Monoclinic BaCaCo5Ge4 from first principles

This crystal was modelled from Ba2Co5Ge4 (C2/m; itself a constructed crystal) by replacing 50% of the Ba by Ca in an ordered pattern.

Method
The geometry is from PBEsol (Quantum ESPRESSO, 40 Ry cutoff) under symmetry constraints. Single-point runs followed with GAM (VASP). Values from the machine-learned potential PET-OMat-S follow a separate relaxation.

Computing times, on virtual CPUs of a shared Intel Xeon server
Method | k-points | One run
PBEsol (Quantum ESPRESSO) | 9×9×4 | 24 min on 16 CPUs
GAM (VASP) | 9×9×4 | not given
PET-OMat-S | n/a | under 1 s on 1 CPU
PBEsol+DMFT (w2dynamics) | 10×10×10 | not given
One run is the wall time to compute the 11-atom cell from scratch, at fixed geometry with those k-points, plus any analysis of its bands, orbitals and charges, which differs between methods. DMFT's k-points and times are for primitive cells, which can have fewer atoms, and one run covers its bands and all the iterations of its loop.

GAM is a nonseparable gradient functional of the Minnesota family, made for molecules, including those with transition metals. The spins were started parallel, and another order may lie lower.

Structure
data_BaCaCo5Ge4
_symmetry_space_group_name_H-M 'Cm'
_symmetry_Int_Tables_number 8
_cell_length_a 12.066
_cell_length_b 3.952
_cell_length_c 8.774
_cell_angle_alpha 90
_cell_angle_beta 116.54
_cell_angle_gamma 90
loop_
_atom_site_label
_atom_site_fract_x
_atom_site_fract_y
_atom_site_fract_z
Co1 0.9996 0 0.0042
Co2 0.1642 0 0.9281
Co3 0.8329 0 0.0798
Co4 0.4848 0 0.7985
Co5 0.5129 0 0.2054
Ge1 0.0198 0 0.3258
Ge2 0.9775 0 0.6721
Ge3 0.3571 0 0.9356
Ge4 0.6424 0 0.0737
Ca1 0.3156 0 0.3367
Ba1 0.6932 0 0.6402

Properties
Property | Method and value
Formation energy (eV/atom) | PBEsol gives −0.332, PET-OMat-S gives −0.300
Spin moment per atom (μB) | PBEsol gives 0.08, GAM gives 0.16
Volume per atom (Å³) | PBEsol gives 17.01, PET-OMat-S gives 18.08
Bulk modulus (GPa) | PET-OMat-S gives 55

It has no band gap in PBEsol, and the states at the Fermi level are mainly Co d. Dynamical mean-field theory (PBEsol+DMFT in w2dynamics; U = 7.3 eV and J = 0.88 eV on Co d) describes the paramagnet at 600 K. Such results depend on U and J. The paramagnet is a Fermi liquid. It has a mass enhancement of 1.6 and no large unscreened d moment.

Stability
At 0 K, PET-OMat-S finds no imaginary vibration in a supercell of 44 atoms. Its PBEsol energy of mixing from Ba2Co5Ge4 and Ca2Co5Ge4 in the C2/m structure is +23 meV/atom.